Relaxed structures: Fm-3m Mg2Si(111) on Fm-3m SrCl2(111)

4 cells of Mg2Si(111) on 3 of SrCl2(111), with [1-10] along [1-21]; the film is strained by −4.6% and −4.6% in the plane and +2.5% along its normal. The learned potential PET-MAD placed the film on the substrate, for up to three pairs of terminations. DFT then relaxed up to 6 Å on each side of the interface, with the rest of the substrate held and the rest of the film rigid, and the same atoms of each slab alone.

The strained slab of Fm-3m Mg2Si(111) alone (56 Mg and 28 Si atoms), relaxed in r2SCAN+rVV10:
84
Lattice="0 8.5269 0 -7.3845 -4.2634 0 0 0 38.4" pbc="T T F"
Mg -6.116 -2.087 7.168
Mg -2.423 0.045 7.168
Mg -6.116 2.177 7.168
Mg -2.424 4.309 7.168
Si -4.885 0.045 7.96
Si -1.193 2.177 7.96
Si -4.885 4.309 7.96
Si -1.193 6.44 7.96
Mg -7.346 -4.218 8.96
Mg -3.654 -2.086 8.96
Mg -7.346 0.045 8.96
Mg -3.654 2.177 8.96
Mg -4.884 0.046 10.767
Mg -1.192 2.178 10.767
Mg -4.884 4.31 10.767
Mg -1.192 6.441 10.767
Si -7.346 -4.217 11.729
Si -3.653 -2.085 11.729
Si -7.346 0.046 11.729
Si -3.653 2.178 11.729
Mg -6.115 -2.085 12.678
Mg -2.423 0.047 12.678
Mg -6.115 2.179 12.678
Mg -2.423 4.31 12.678
Mg -7.345 -4.216 14.504
Mg -3.653 -2.085 14.504
Mg -7.345 0.047 14.504
Mg -3.653 2.179 14.504
Si -6.114 -2.085 15.463
Si -2.421 0.047 15.463
Si -6.114 2.179 15.463
Si -2.421 4.311 15.463
Mg -4.884 0.047 16.419
Mg -1.192 2.179 16.419
Mg -4.884 4.31 16.419
Mg -1.192 6.442 16.419
Mg -6.114 -2.085 18.245
Mg -2.422 0.047 18.245
Mg -6.114 2.179 18.245
Mg -2.422 4.311 18.245
Si -4.883 0.047 19.204
Si -1.191 2.179 19.204
Si -4.883 4.311 19.204
Si -1.191 6.442 19.204
Mg -7.346 -4.217 20.16
Mg -3.653 -2.085 20.16
Mg -7.346 0.047 20.16
Mg -3.653 2.179 20.16
Mg -4.883 0.047 21.986
Mg -1.191 2.179 21.986
Mg -4.883 4.311 21.986
Mg -1.191 6.442 21.986
Si -7.344 -4.216 22.944
Si -3.652 -2.085 22.944
Si -7.344 0.047 22.944
Si -3.652 2.179 22.944
Mg -6.115 -2.085 23.901
Mg -2.423 0.047 23.901
Mg -6.115 2.179 23.901
Mg -2.423 4.31 23.901
Mg -7.345 -4.216 25.726
Mg -3.653 -2.085 25.726
Mg -7.345 0.047 25.726
Mg -3.653 2.179 25.726
Si -6.114 -2.085 26.67
Si -2.422 0.047 26.67
Si -6.114 2.179 26.67
Si -2.422 4.31 26.67
Mg -4.883 0.046 27.636
Mg -1.191 2.178 27.636
Mg -4.883 4.31 27.636
Mg -1.191 6.442 27.636
Mg -6.112 -2.086 29.421
Mg -2.42 0.046 29.421
Mg -6.112 2.178 29.421
Mg -2.42 4.31 29.421
Si -4.88 0.047 30.435
Si -1.188 2.178 30.435
Si -4.88 4.31 30.435
Si -1.188 6.442 30.435
Mg -7.342 -4.216 31.259
Mg -3.65 -2.084 31.259
Mg -7.342 0.048 31.259
Mg -3.65 2.179 31.259
